Relaxed surfaces of Hf2TcGa2 (Pbam)

Miller indices refer to the conventional cell with roughly a = 7.0 Å, b = 6.6 Å, c = 3.7 Å. A slab's termination, or an adsorbate's site, needn't be the most stable one. Unless it was free, the lattice is the bulk crystal's, which may come from another functional.

A (211) slab (40 Ga, 40 Hf and 20 Tc atoms), relaxed in r2SCAN:
100
Lattice="10.1517 0 0 4.739 14.2775 0 0 0 26.8382" pbc="T T F"
Ga 8.355 2.262 8.105
Ga 12.05 13.624 8.141
Tc 0.304 0.034 8.288
Ga 4.517 6.148 8.296
Ga 5.684 9.688 8.283
Hf 9.403 12.823 8.455
Ga 3.171 1.055 8.596
Hf 11.963 5.589 8.59
Ga 10.851 8.274 8.644
Ga 6.72 11.988 8.561
Hf 6.657 4.575 8.65
Ga 9.394 4.667 8.741
Hf 14.065 11.866 8.73
Hf 8.554 9.895 8.843
Hf 1.016 2.604 8.892
Tc 3.658 3.686 8.947
Tc 11.047 10.869 8.957
Hf 5.916 1.491 9.159
Hf 3.487 8.523 9.299
Tc 5.935 7.663 9.878
Tc 8.941 0.471 9.958
Hf 6.317 13.744 10.675
Ga 9.054 14.223 10.73
Ga 5.507 3.464 10.811
Hf 9.145 6.506 10.758
Ga 11.81 7.125 10.804
Ga 12.954 10.583 10.823
Hf 8.233 3.169 11.039
Tc 11.203 4.521 11.031
Hf 3.954 5.762 11.011
Tc 8.499 11.625 10.973
Hf 11.418 12.972 10.957
Hf 5.64 10.445 11.1
Ga 7.854 8.954 11.221
Ga 6.739 5.53 11.302
Ga 10.558 1.939 11.401
Hf 3.178 2.361 11.425
Hf 10.596 9.503 11.403
Ga 14.141 12.645 11.442
Tc 6.081 1.364 12.253
Tc 3.427 8.498 12.252
Hf 6.321 7.465 13.044
Ga 2.767 4.349 13.115
Ga 10.224 11.495 13.095
Hf 9.057 0.333 13.176
Ga 1.632 0.797 13.185
Ga 9.062 7.934 13.171
Hf 8.713 13.84 13.327
Tc 8.462 5.366 13.419
Hf 11.39 6.669 13.363
Tc 5.755 12.505 13.419
Hf 5.533 4.063 13.475
Hf 12.949 11.169 13.512
Ga 7.861 2.798 13.667
Ga 4.005 6.383 13.723
Ga 5.14 9.935 13.654
Hf 7.867 10.399 13.662
Ga 11.439 13.514 13.743
Hf 10.602 3.267 13.794
Tc 3.344 2.234 14.586
Tc 10.843 9.368 14.585
Hf 6.327 1.229 15.436
Hf 3.594 8.371 15.413
Ga 6.365 8.793 15.438
Ga 7.522 12.364 15.396
Ga 10.185 5.202 15.536
Ga 9.07 1.778 15.617
Hf 1.132 0.287 15.738
Hf 2.817 4.969 15.827
Tc 5.72 6.211 15.807
Hf 8.69 7.563 15.799
Hf 10.245 12.037 15.882
Tc 13.163 13.385 15.865
Ga 3.97 0.149 16.015
Ga 5.114 3.607 16.034
Ga 11.417 7.268 16.027
Hf 7.779 4.226 16.08
Ga 12.608 10.786 16.108
Hf 5.194 11.265 16.163
Tc 7.983 10.261 16.88
Tc 10.989 3.069 16.96
Hf 3.285 2.209 17.539
Hf 11.008 9.241 17.679
Tc 3.114 7.046 17.891
Hf 5.756 8.127 17.946
Tc 10.615 14.14 17.881
Hf 8.37 0.837 17.995
Ga 7.53 6.065 18.097
Hf 7.597 13.144 18.108
Ga 6.073 2.458 18.194
Hf 4.96 5.143 18.249
Hf 10.267 6.157 18.188
Ga 3.601 9.677 18.242
Ga 4.791 13.022 18.277
Hf 12.259 12.187 18.384
Ga 2.254 4.584 18.543
Ga 1.088 1.044 18.555
Tc 6.468 10.698 18.551
Ga 8.568 8.47 18.733
Ga 9.612 11.385 18.698

A (121) slab (40 Ga, 40 Hf and 20 Tc atoms), relaxed in r2SCAN:
100
Lattice="9.9748 0 0 -4.4662 14.7323 0 0 0 26.6763" pbc="T T F"
Ga 5.098 1.551 8.045
Ga 4.04 4.75 8.115
Tc 2.072 2.331 8.202
Ga -2.072 8.699 8.249
Hf 7.709 0.837 8.362
Ga -3.237 12.262 8.363
Hf 0.62 8.106 8.464
Ga -4.121 14.66 8.467
Ga -0.912 3.476 8.564
Hf 5.847 6.991 8.627
Ga 1.691 10.893 8.596
Ga 3.112 7.084 8.692
Hf -1.346 14.549 8.72
Hf 3.915 12.586 8.796
Hf 1.267 5.035 8.912
Tc -1.222 6.163 8.913
Tc 1.495 13.555 8.897
Hf 6.26 3.734 9.285
Hf -1.049 11.054 9.448
Tc 6.44 10.151 9.779
Tc 3.589 2.804 9.904
Hf 3.592 9.198 10.348
Hf 0.809 1.852 10.464
Ga 8.045 2.229 10.659
Ga 0.872 9.578 10.724
Ga 6.893 5.82 10.792
Ga -0.334 13.221 10.835
Hf 5.775 0.8 10.882
Hf -1.381 8.064 10.905
Tc 4.088 14.318 10.882
Tc 1.368 6.939 10.953
Hf 4.119 5.818 11.112
Ga 4.714 11.635 11.145
Hf -3.181 13.334 11.091
Ga 5.8 8.018 11.25
Ga 3.061 0.68 11.377
Ga 1.955 4.309 11.365
Hf -0.845 4.61 11.519
Hf 1.926 11.999 11.458
Tc 6.349 3.668 12.219
Tc -0.819 11.04 12.224
Hf 6.4 10.124 12.755
Hf 3.62 2.755 12.949
Ga 3.601 10.362 12.996
Ga 2.433 14.089 13.019
Ga 0.821 3.008 13.113
Ga -0.305 6.709 13.062
Hf 8.582 1.559 13.166
Hf 1.411 8.887 13.219
Tc 1.377 0.417 13.338
Tc 4.131 7.784 13.338
Hf 6.852 6.68 13.457
Hf -0.319 14.009 13.511
Ga -1.407 8.858 13.614
Ga -2.533 12.559 13.564
Ga 5.83 1.478 13.658
Ga 4.662 5.205 13.68
Hf 4.643 12.812 13.728
Hf 1.863 5.443 13.921
Tc -0.893 4.528 14.453
Tc 1.914 11.899 14.457
Hf 6.337 3.568 15.218
Hf -0.867 10.957 15.158
Ga 9.668 0.155 15.3
Ga 6.308 11.258 15.311
Ga 2.463 7.549 15.426
Ga 3.549 3.933 15.531
Hf 1.469 2.234 15.585
Hf 4.144 9.749 15.564
Tc 6.895 8.628 15.723
Hf 6.954 0.035 15.795
Tc 4.175 1.25 15.795
Ga 8.597 2.346 15.841
Hf -0.331 7.503 15.771
Ga 1.37 9.747 15.884
Ga 7.391 5.989 15.952
Ga 0.217 13.338 16.017
Hf -2.521 13.715 16.212
Hf 4.671 6.369 16.328
Tc 4.674 12.763 16.772
Tc 1.823 5.417 16.897
Hf -0.663 4.514 17.228
Hf 2.003 11.834 17.391
Tc 6.768 2.012 17.779
Tc -0.49 9.404 17.763
Hf -2.979 10.533 17.764
Hf 4.348 2.981 17.88
Hf 9.609 1.018 17.957
Ga 5.151 8.484 17.984
Hf 2.416 8.576 18.049
Ga 6.572 4.674 18.08
Ga -0.8 12.092 18.112
Ga 2.41 0.908 18.209
Hf 7.642 7.461 18.212
Ga 1.525 3.305 18.313
Hf 0.554 14.73 18.314
Ga 0.361 6.868 18.427
Tc -3.784 13.236 18.474
Ga 4.223 10.817 18.561
Ga 3.165 14.016 18.631

A (310) slab (20 Ga, 20 Hf and 10 Tc atoms), relaxed in r2SCAN with the first 16 atoms held:
50
Lattice="3.7063 0 0 0 21.1908 0 0 0 24.7612" pbc="T T F"
Hf 0 6.324 10.552
Hf 0 2.739 10.707
Ga 1.853 12.805 10.679
Ga 1.853 10.656 11.897
Hf 0 20.722 11.869
Hf 0 17.137 12.024
Ga 1.853 6.974 12.33
Ga 1.853 1.603 12.431
Tc 1.853 4.289 12.381
Tc 1.853 14.884 12.381
Hf 0 12.631 12.737
Hf 0 9.046 12.892
Ga 1.853 19.112 12.864
Hf 0 5.838 14.054
Ga 1.853 16.963 14.082
Hf 0 2.253 14.209
Ga 1.853 19.546 7.437
Hf 0 4.132 7.71
Ga 1.853 10.384 7.678
Ga 1.853 15.566 7.738
Hf 0 8.363 8.068
Tc 1.853 2.264 8.172
Ga 1.853 6.351 8.221
Tc 1.853 12.913 8.232
Hf 0 0.231 8.276
Hf 0 17.823 8.618
Hf 0 14.448 9.63
Hf 0 11.037 9.677
Ga 1.853 4.394 9.751
Tc 1.853 8.551 10.119
Ga 1.853 0.614 10.17
Ga 1.853 16.503 10.196
Tc 1.853 19.17 10.212
Tc 1.853 10.598 14.549
Tc 1.853 0.026 14.642
Ga 1.853 7.963 14.592
Ga 1.853 13.265 14.565
Ga 1.853 4.183 15.011
Hf 0 15.32 15.132
Hf 0 18.731 15.085
Hf 0 11.945 16.144
Ga 1.853 2.226 16.54
Hf 0 8.346 16.485
Tc 1.853 16.855 16.529
Tc 1.853 6.313 16.59
Hf 0 0.214 16.694
Ga 1.853 14.202 17.023
Hf 0 4.445 17.051
Ga 1.853 19.384 17.084
Ga 1.853 10.222 17.324

A (211) slab (20 Ga, 20 Hf and 10 Tc atoms), relaxed in r2SCAN with the first 17 atoms held:
50
Lattice="7.6345 0 0 3.5986 9.4925 0 0 0 25.9979" pbc="T T F"
Tc 10.333 8.386 11.395
Ga 6.33 6.332 12.235
Hf 1.159 1.31 12.316
Ga 1.613 4.047 12.317
Tc 3.817 2.534 12.579
Hf 3.558 5.829 12.559
Hf 7.675 8.732 12.598
Ga 6.021 1.021 12.84
Hf 6.476 3.758 12.842
Ga 4.903 8.228 12.922
Tc 8.534 6.174 13.763
Ga 4.531 4.12 14.603
Ga 7.448 1.835 14.685
Hf 10.592 8.59 14.683
Tc 2.018 0.322 14.946
Hf 1.759 3.617 14.927
Hf 5.875 6.52 14.966
Ga 6.431 1.403 7.369
Ga 5.257 8.581 7.417
Hf 4.854 5.896 7.719
Ga 9.608 5.767 7.831
Hf 3.718 0.698 7.89
Ga 4.813 3.198 7.961
Hf 7.43 4.099 8.016
Tc 7.24 6.833 8.069
Hf 10.324 8.455 8.392
Tc 0.793 0.999 9.05
Hf 2.964 3.551 9.907
Ga 8.155 8.572 9.894
Ga 3.385 6.264 9.956
Tc 5.638 4.783 10.142
Hf 5.414 7.982 10.17
Hf 5.77 1.576 10.256
Ga 7.864 3.208 10.446
Ga 3.054 0.959 10.53
Hf 8.334 5.987 10.529
Ga 3.094 6.009 15.219
Ga 7.855 8.351 15.209
Hf 4.701 1.569 15.285
Tc 6.671 3.868 16.066
Hf 8.711 6.382 16.869
Tc 3.927 7.654 17.082
Hf 7.979 1.026 17.162
Ga 2.921 1.913 17.375
Hf 3.72 4.541 17.385
Hf 6.358 8.592 17.43
Ga 9.274 9.112 17.412
Tc 5.686 2.592 17.68
Ga 6.113 5.828 17.785
Ga 8.6 3.786 17.852

A (121) slab (20 Ga, 20 Hf and 10 Tc atoms), relaxed in r2SCAN with the first 16 atoms held:
50
Lattice="7.8642 0 0 -3.4935 9.343 0 0 0 26.0743" pbc="T T F"
Tc -2.62 8.199 11.003
Hf 0.947 1.792 11.124
Ga 3.114 0.277 11.287
Ga 6.173 2.639 11.262
Hf 0.365 6.898 11.569
Tc 2.185 4.672 12.171
Hf 4.006 2.445 12.772
Ga -1.802 6.704 13.079
Ga 1.256 9.066 13.054
Hf 3.424 7.551 13.217
Tc 6.991 1.144 13.338
Hf -0.8 4.079 13.459
Ga 1.368 2.565 13.623
Ga 4.426 4.927 13.597
Hf -1.382 9.186 13.904
Tc 0.439 6.959 14.506
Ga 4.695 4.309 8.136
Tc 5.016 1.02 8.198
Ga 1.886 2.146 8.195
Hf 4.394 7.003 8.404
Ga 0.018 0.39 8.597
Hf -0.832 2.995 8.617
Ga 1.428 7.321 8.602
Tc -1.004 6.057 8.905
Hf -0.876 8.741 8.865
Hf 2.189 4.593 9.3
Tc 3.983 2.344 9.801
Hf 5.883 0.103 10.485
Ga 2.975 6.767 10.705
Ga -0.015 4.408 10.768
Hf 5.158 5.207 10.881
Hf 2.281 4.711 15.158
Ga 2.965 1.979 15.423
Ga 4.318 9.029 15.396
Hf 5.218 0.558 15.553
Tc 5.214 3.48 15.761
Hf 5.341 6.433 15.779
Ga 2.655 7.235 15.891
Ga -0.335 4.839 15.955
Hf 0.324 2.155 16.337
Tc -1.333 9.176 16.843
Hf 0.401 7.124 17.287
Hf 3.463 2.981 17.815
Tc 3.625 5.629 17.787
Ga 6.043 1.912 18.014
Ga 1.184 4.495 18.045
Hf 3.494 8.676 17.999
Ga 4.202 0.247 18.341
Hf 6.108 4.599 18.252
Ga -2.12 7.296 18.448

A (021) slab (20 Ga, 20 Hf and 10 Tc atoms), relaxed in r2SCAN:
50
Lattice="6.9361 0 0 0 9.9748 0 0 0 26.133" pbc="T T F"
Ga 1.113 1.237 7.359
Ga 2.355 6.224 7.359
Hf 2.552 3.438 7.996
Hf 0.916 8.426 7.996
Ga 5.96 0.362 8.437
Tc 3.471 1.057 8.372
Ga 4.444 5.349 8.437
Tc 6.933 6.045 8.372
Hf 5.76 3.043 8.498
Hf 4.644 8.03 8.498
Ga 0.922 4.153 9.957
Ga 2.546 9.141 9.957
Hf 1.055 1.346 10.289
Hf 2.413 6.333 10.289
Tc 3.504 3.605 10.532
Tc 6.9 8.593 10.532
Hf 4.624 0.839 10.86
Hf 5.78 5.827 10.86
Ga 6.036 3.056 11.224
Ga 4.368 8.043 11.224
Ga 2.562 1.922 12.421
Ga 0.906 6.91 12.421
Hf 1.103 4.12 12.786
Hf 2.365 9.107 12.786
Tc 0 1.377 13.066
Tc 3.468 6.365 13.066
Hf 4.571 3.622 13.347
Hf 5.833 8.609 13.347
Ga 4.374 0.832 13.712
Ga 6.03 5.82 13.712
Ga 2.568 4.686 14.909
Ga 0.9 9.673 14.909
Hf 2.312 1.915 15.273
Hf 1.156 6.903 15.273
Tc 0.036 4.136 15.601
Tc 3.432 9.124 15.601
Hf 5.881 1.409 15.844
Hf 4.523 6.396 15.844
Ga 4.39 3.588 16.176
Ga 6.014 8.576 16.176
Hf 2.292 4.699 17.635
Hf 1.176 9.687 17.635
Ga 0.976 2.393 17.696
Ga 2.492 7.38 17.696
Tc 3.465 1.697 17.761
Tc 0.003 6.684 17.761
Hf 6.021 4.303 18.137
Hf 4.384 9.291 18.137
Ga 5.823 1.517 18.774
Ga 4.581 6.505 18.774

A (201) slab (20 Ga, 20 Hf and 10 Tc atoms), relaxed in r2SCAN:
50
Lattice="6.6745 0 0 0 10.1517 0 0 0 26.4832" pbc="T T F"
Ga 4.264 0.919 7.407
Ga 5.748 5.995 7.407
Hf 4.323 3.809 7.991
Hf 5.689 8.885 7.991
Tc 6.623 1.14 8.523
Tc 3.388 6.216 8.523
Ga 2.403 2.015 8.636
Ga 0.934 7.091 8.636
Hf 1.257 4.412 8.666
Hf 2.08 9.487 8.666
Ga 5.841 3.166 10.039
Ga 4.171 8.242 10.039
Hf 4.544 0.855 10.298
Hf 5.467 5.931 10.298
Tc 3.326 3.781 10.675
Tc 0.011 8.857 10.675
Hf 1.277 1.597 11.119
Hf 2.06 6.673 11.119
Ga 0.833 4.345 11.394
Ga 2.504 9.421 11.394
Ga 5.845 0.399 12.576
Ga 4.167 5.475 12.576
Hf 5.401 3.139 12.802
Hf 4.611 8.215 12.802
Tc 3.337 1.016 13.242
Tc 0 6.092 13.242
Hf 2.063 3.969 13.681
Hf 1.274 9.045 13.681
Ga 0.829 1.633 13.907
Ga 2.508 6.709 13.907
Ga 4.17 2.763 15.089
Ga 5.842 7.839 15.089
Hf 5.397 0.435 15.364
Hf 4.614 5.511 15.364
Tc 6.663 3.328 15.808
Tc 3.348 8.404 15.808
Hf 2.13 1.178 16.185
Hf 1.207 6.254 16.185
Ga 2.503 3.943 16.444
Ga 0.834 9.019 16.444
Ga 4.271 0.018 17.847
Hf 4.594 2.697 17.818
Ga 5.74 5.094 17.847
Hf 5.417 7.773 17.818
Tc 0.051 0.892 17.96
Tc 3.286 5.968 17.96
Hf 0.986 3.299 18.492
Hf 2.352 8.375 18.492
Ga 2.41 1.114 19.076
Ga 0.927 6.19 19.076

A (110) slab (12 Ga, 12 Hf and 6 Tc atoms), relaxed in r2SCAN:
30
Lattice="3.7063 0 0 0 9.6259 0 0 0 29.3185" pbc="T T F"
Ga 1.853 1.86 7.942
Hf 0 9.314 8.131
Ga 1.853 7.162 8.417
Hf 0 3.606 9.045
Tc 1.853 0.104 9.885
Tc 1.853 5.132 10.051
Hf 0 7.142 10.501
Ga 1.853 2.568 10.85
Hf 0 0.808 12.035
Ga 1.853 8.537 12.225
Hf 0 4.182 12.422
Ga 1.853 6.105 12.428
Ga 1.853 2.406 13.418
Hf 0 7.494 14.008
Tc 1.853 0 14.659
Tc 1.853 4.813 14.659
Hf 0 2.132 15.31
Ga 1.853 7.22 15.901
Ga 1.853 3.521 16.89
Hf 0 5.444 16.897
Ga 1.853 1.089 17.094
Hf 0 8.818 17.283
Ga 1.853 7.057 18.469
Hf 0 2.484 18.817
Tc 1.853 4.494 19.268
Tc 1.853 9.522 19.434
Hf 0 6.02 20.273
Ga 1.853 2.464 20.901
Hf 0 0.311 21.187
Ga 1.853 7.766 21.377

A (311) slab (24 Ga, 24 Hf and 12 Tc atoms), relaxed in r2SCAN:
60
Lattice="7.6345 0 0 -2.2366 11.9417 0 0 0 25.6786" pbc="T T F"
Ga 0.581 9.043 7.445
Hf 0.738 11.774 7.672
Hf 3.149 9.981 7.806
Ga -2.087 11.369 7.845
Ga 3.32 2.563 7.966
Ga 0.791 4.58 8.349
Tc 5.45 0.533 8.414
Hf 5.692 3.598 8.763
Tc 3.701 5.597 8.769
Hf 0.853 1.965 9
Ga 6.471 6.183 9.144
Hf -1.151 8.932 9.526
Hf 1.386 7.1 9.557
Ga 3.757 8.33 9.841
Tc 1.537 10.011 10.003
Ga -0.645 11.542 10.017
Tc 2.717 4.023 10.135
Hf 3.671 1.168 10.574
Ga 6.412 1.777 10.588
Hf 4.319 11.061 10.635
Hf -0.075 4.248 11.292
Hf 4.711 6.096 11.278
Ga 4.911 3.463 11.544
Tc -0.215 7.327 11.779
Tc 0.938 1.372 11.939
Ga 1.958 5.811 11.886
Ga 5.206 8.749 11.932
Ga 2.288 11.084 12.341
Hf -0.46 10.515 12.438
Hf 2.545 8.456 12.478
Hf 5.858 1.426 13.241
Hf 2.853 3.485 13.2
Ga 3.11 0.857 13.337
Ga 0.192 3.193 13.747
Tc 4.46 10.57 13.74
Ga 3.44 6.131 13.793
Tc 5.613 4.615 13.9
Ga 0.487 8.479 14.135
Hf 0.687 5.845 14.401
Hf 5.473 7.694 14.387
Hf 1.079 0.881 15.044
Ga -1.014 10.164 15.091
Hf 1.727 10.774 15.105
Tc 2.681 7.918 15.544
Ga 6.043 0.4 15.661
Tc 3.861 1.93 15.675
Ga 1.641 3.611 15.837
Hf 4.012 4.842 16.122
Hf 6.549 3.009 16.153
Ga -1.073 5.759 16.535
Hf 4.545 9.977 16.679
Tc 1.697 6.345 16.91
Hf -0.294 8.343 16.915
Ga 4.607 7.362 17.33
Tc -0.052 11.408 17.265
Ga 2.078 9.379 17.712
Ga 7.485 0.572 17.834
Hf 2.249 1.961 17.873
Hf 4.66 0.168 18.006
Ga 4.817 2.899 18.233

A (131) slab (24 Ga, 24 Hf and 12 Tc atoms), relaxed in r2SCAN:
60
Lattice="7.8642 0 0 2.624 11.8626 0 0 0 25.8177" pbc="T T F"
Ga 6.051 2.328 7.575
Hf 8.742 11.475 7.764
Hf 0.749 1.34 7.953
Ga 5.814 11.827 7.974
Ga 9.028 8.765 8.087
Ga 6.304 6.748 8.546
Tc 3.403 10.744 8.533
Tc 1.508 5.725 8.85
Hf 3.555 7.74 8.886
Hf 6.555 9.326 9.212
Ga 4.334 5.161 9.27
Hf 4.195 2.451 9.548
Hf 6.895 4.185 9.684
Ga 1.448 3.014 9.948
Tc 6.988 1.361 10.112
Ga 7.349 11.725 10.099
Tc 8.366 7.304 10.206
Hf 9.494 10.214 10.644
Ga 4.387 9.504 10.717
Hf 2.05 0.283 10.814
Hf 2.443 5.257 11.308
Hf 5.359 6.96 11.455
Ga 2.735 7.877 11.628
Tc 5.242 4.049 11.862
Ga 2.969 2.627 11.996
Ga 7.532 5.525 11.955
Tc 6.598 9.995 12.034
Ga 7.772 0.3 12.425
Hf 5.04 0.99 12.455
Hf 8.194 2.906 12.658
Hf 8.411 7.904 13.16
Hf 3.702 9.82 13.362
Ga 8.833 10.51 13.393
Tc 2.144 0.814 13.784
Ga 5.772 8.182 13.821
Ga 1.21 5.285 13.863
Tc 3.5 6.761 13.956
Ga 6.006 2.933 14.19
Hf 3.382 3.85 14.363
Hf 6.299 5.552 14.509
Hf 6.692 10.526 15.004
Ga 4.354 1.305 15.101
Hf 7.112 0.595 15.174
Tc 8.24 3.506 15.612
Tc 9.618 9.449 15.706
Ga 4.017 10.948 15.719
Ga 7.293 7.795 15.87
Hf 1.846 6.624 16.134
Hf 4.546 8.358 16.269
Ga 4.407 5.648 16.548
Hf 2.187 1.483 16.606
Hf 5.186 3.07 16.932
Tc 7.233 5.085 16.967
Tc 5.339 0.066 17.284
Ga 2.438 4.062 17.272
Ga 7.578 2.044 17.731
Ga 5.552 10.845 17.844
Hf 7.992 9.47 17.864
Hf 2.623 11.197 18.053
Ga 2.691 8.482 18.243

A (301) slab (24 Ga, 24 Hf and 12 Tc atoms), relaxed in r2SCAN:
60
Lattice="6.6745 0 0 0 13.105 0 0 0 27.3622" pbc="T T F"
Ga 5.577 12.316 8.061
Ga 5.766 6.163 8.375
Hf 4.274 3.979 8.637
Hf 1.671 12.427 8.586
Tc 6.642 1.328 8.699
Ga 2.442 1.989 8.714
Hf 1.246 4.383 9.33
Ga 3.995 11.059 9.38
Hf 5.684 8.979 9.516
Tc 3.398 6.261 9.551
Ga 0.944 7.087 9.733
Hf 4.417 0.744 10.373
Hf 1.972 9.48 10.362
Tc 6.611 11.483 10.388
Ga 5.805 3.014 10.517
Ga 2.474 12.064 11.116
Hf 1.164 1.253 11.17
Tc 3.311 3.429 11.199
Hf 5.479 5.695 11.224
Ga 4.123 7.993 11.392
Ga 0.825 3.903 12.011
Hf 2.062 6.223 12.119
Tc 6.639 8.467 12.121
Hf 4.521 10.627 12.239
Ga 5.799 12.934 12.487
Ga 2.474 8.87 12.999
Tc 3.319 0.266 13.213
Hf 5.475 2.481 13.263
Hf 1.226 11.197 13.258
Ga 4.167 4.778 13.364
Ga 0.83 0.729 13.998
Hf 2.138 3.026 14.1
Tc 6.656 5.241 14.149
Hf 4.564 7.414 14.104
Ga 5.811 9.742 14.363
Ga 2.461 5.678 14.876
Hf 1.184 7.984 15.123
Tc 3.302 10.144 15.241
Hf 5.4 12.388 15.243
Ga 4.162 1.603 15.351
Ga 0.786 10.618 15.97
Hf 2.141 12.917 16.138
Tc 6.648 2.078 16.164
Hf 4.501 4.254 16.192
Ga 5.812 6.548 16.246
Ga 2.468 2.492 16.846
Hf 1.08 4.763 16.989
Tc 3.273 7.129 16.974
Hf 5.309 9.132 17
Ga 4.282 11.524 17.63
Hf 2.347 9.633 17.847
Tc 0.06 12.351 17.811
Hf 4.583 1.124 18.032
Ga 0.658 7.553 17.982
Ga 5.779 3.518 18.648
Hf 0.937 1.528 18.725
Tc 3.304 4.179 18.663
Hf 5.008 6.185 18.776
Ga 2.429 12.448 18.987
Ga 2.24 6.295 19.301

A (120) slab (32 Ga, 32 Hf and 16 Tc atoms), relaxed in r2SCAN with the first 32 atoms held:
80
Lattice="7.4127 0 0 0 15.3943 0 0 0 27.0291" pbc="T T F"
Hf 0 4.667 11.392
Hf 3.706 4.667 11.392
Ga 1.853 2.644 11.801
Ga 5.559 2.644 11.801
Ga 1.853 6.508 11.834
Ga 5.559 6.508 11.834
Tc 1.853 0 12.167
Tc 5.559 0 12.167
Ga 1.853 8.886 12.5
Ga 5.559 8.886 12.5
Ga 1.853 12.751 12.533
Ga 5.559 12.751 12.533
Hf 0 10.727 12.942
Hf 3.706 10.727 12.942
Hf 0 1.84 13.515
Hf 3.706 1.84 13.515
Tc 1.853 4.572 13.671
Tc 5.559 4.572 13.671
Hf 0 7.304 13.827
Hf 3.706 7.304 13.827
Hf 0 13.812 14.399
Hf 3.706 13.812 14.399
Ga 1.853 0.258 14.841
Ga 5.559 0.258 14.841
Ga 1.853 11.788 14.808
Ga 5.559 11.788 14.808
Tc 1.853 9.144 15.174
Tc 5.559 9.144 15.174
Ga 1.853 2.636 15.508
Ga 5.559 2.636 15.508
Ga 1.853 6.501 15.541
Ga 5.559 6.501 15.541
Hf 0 14.437 7.588
Tc 1.13 1.627 7.797
Tc 6.282 1.627 7.797
Hf 0 4.446 7.903
Hf 3.706 5.839 8.169
Ga 1.783 8.499 8.362
Ga 5.63 8.499 8.362
Ga 1.941 12.688 8.528
Ga 5.472 12.688 8.528
Hf 3.706 10.599 8.687
Hf 0 10.797 8.706
Ga 2.114 3.518 9.33
Ga 5.299 3.518 9.33
Tc 1.557 6.113 9.349
Tc 5.856 6.113 9.349
Ga 1.971 15.057 9.312
Ga 5.441 15.057 9.312
Hf 0 1.41 10.167
Hf 3.706 1.403 10.306
Hf 3.706 8.026 10.435
Hf 0 8.162 10.486
Tc 1.88 10.799 10.654
Tc 5.533 10.799 10.654
Hf 0 13.503 10.726
Hf 3.706 13.411 10.757
Hf 3.706 4.509 15.82
Hf 0 4.527 15.894
Hf 0 11.026 16.638
Hf 3.706 11.03 16.638
Hf 3.706 0.997 16.748
Tc 1.83 13.798 16.678
Tc 5.582 13.798 16.678
Hf 0 0.921 16.782
Hf 0 7.668 17.145
Hf 3.706 7.753 17.087
Tc 1.274 3.074 17.984
Tc 6.139 3.074 17.984
Ga 2.061 5.55 18.022
Ga 5.351 5.55 18.022
Ga 1.828 9.461 18.04
Ga 5.585 9.461 18.04
Hf 3.706 13.891 18.608
Ga 1.851 11.875 18.663
Ga 5.562 11.875 18.663
Hf 0 13.896 18.672
Ga 1.9 0.726 18.902
Ga 5.513 0.726 18.902
Hf 3.706 3.193 18.93

A (111) slab (32 Ga, 32 Hf and 16 Tc atoms), relaxed in r2SCAN:
80
Lattice="7.8642 0 0 -3.4935 14.864 0 0 0 26.8098" pbc="T T F"
Ga 0.164 1.148 7.424
Ga 2.122 2.711 7.609
Hf 6.801 3.566 8.055
Ga 4.871 5.458 8.103
Ga 2.845 12.976 8.136
Hf -2.723 11.627 8.223
Hf 5.905 0.686 9.035
Tc 4.116 3.096 9.063
Hf 4.46 7.966 9.102
Ga 3.108 0.573 9.234
Hf 2.288 5.15 9.204
Hf 0.372 12.664 9.24
Tc -2.703 14.094 9.196
Tc -0.994 6.843 9.268
Ga 1.485 8.03 9.265
Tc 2.165 10.63 9.27
Hf -0.669 9.565 9.998
Hf 0.887 1.972 10.123
Ga -0.023 4.635 10.413
Ga 4.479 10.222 10.474
Ga 6.2 2.799 10.589
Ga -1.796 12.069 10.66
Hf 5.156 5.387 10.888
Hf 3.316 12.749 10.883
Ga 2.96 6.933 11.143
Ga 1.205 14.38 11.19
Hf 3.943 2.132 11.767
Hf 2.255 9.547 11.795
Tc 7.002 0.714 11.945
Tc 2.201 4.452 11.9
Hf 0.29 6.832 11.895
Tc 5.281 8.146 11.874
Tc 0.47 11.893 11.935
Hf -1.457 14.295 11.96
Ga 1.36 2.02 12.699
Ga -0.365 9.456 12.656
Hf -0.745 3.565 13.024
Hf -2.526 10.93 13.067
Ga 4.437 4.219 13.385
Ga 6.066 6.115 13.404
Ga 2.675 11.625 13.406
Ga 4.304 13.521 13.425
Hf 3.403 6.809 13.743
Hf 1.622 14.175 13.786
Ga 3.01 0.855 14.111
Ga 1.243 8.284 14.154
Hf 2.335 3.445 14.849
Tc 5.233 2.162 14.865
Tc 0.407 5.847 14.875
Tc 3.461 9.593 14.936
Hf 0.587 10.907 14.915
Tc -1.324 13.288 14.909
Hf 0.427 0.744 15.043
Hf -1.377 8.193 15.015
Ga -0.328 3.36 15.619
Ga -2.083 10.807 15.667
Hf 5.426 4.991 15.927
Hf 3.586 12.352 15.922
Ga 2.673 5.671 16.15
Ga 6.035 0.076 16.221
Ga 4.262 7.518 16.336
Ga 0.9 13.105 16.397
Hf 3.483 0.904 16.687
Hf 1.546 8.174 16.812
Tc -1.288 7.11 17.54
Ga -0.608 9.709 17.545
Tc 1.871 10.896 17.542
Ga 1.263 2.303 17.576
Tc 3.58 3.646 17.614
Hf 0.506 5.076 17.57
Hf -1.41 12.59 17.606
Hf 4.281 9.774 17.708
Tc -3.239 14.643 17.747
Hf 6.33 2.19 17.775
Hf 3.6 6.113 18.587
Ga 5.896 4.764 18.674
Ga 3.871 12.282 18.707
Hf 1.941 14.173 18.755
Ga 2.249 0.164 19.201
Ga 4.207 1.727 19.386
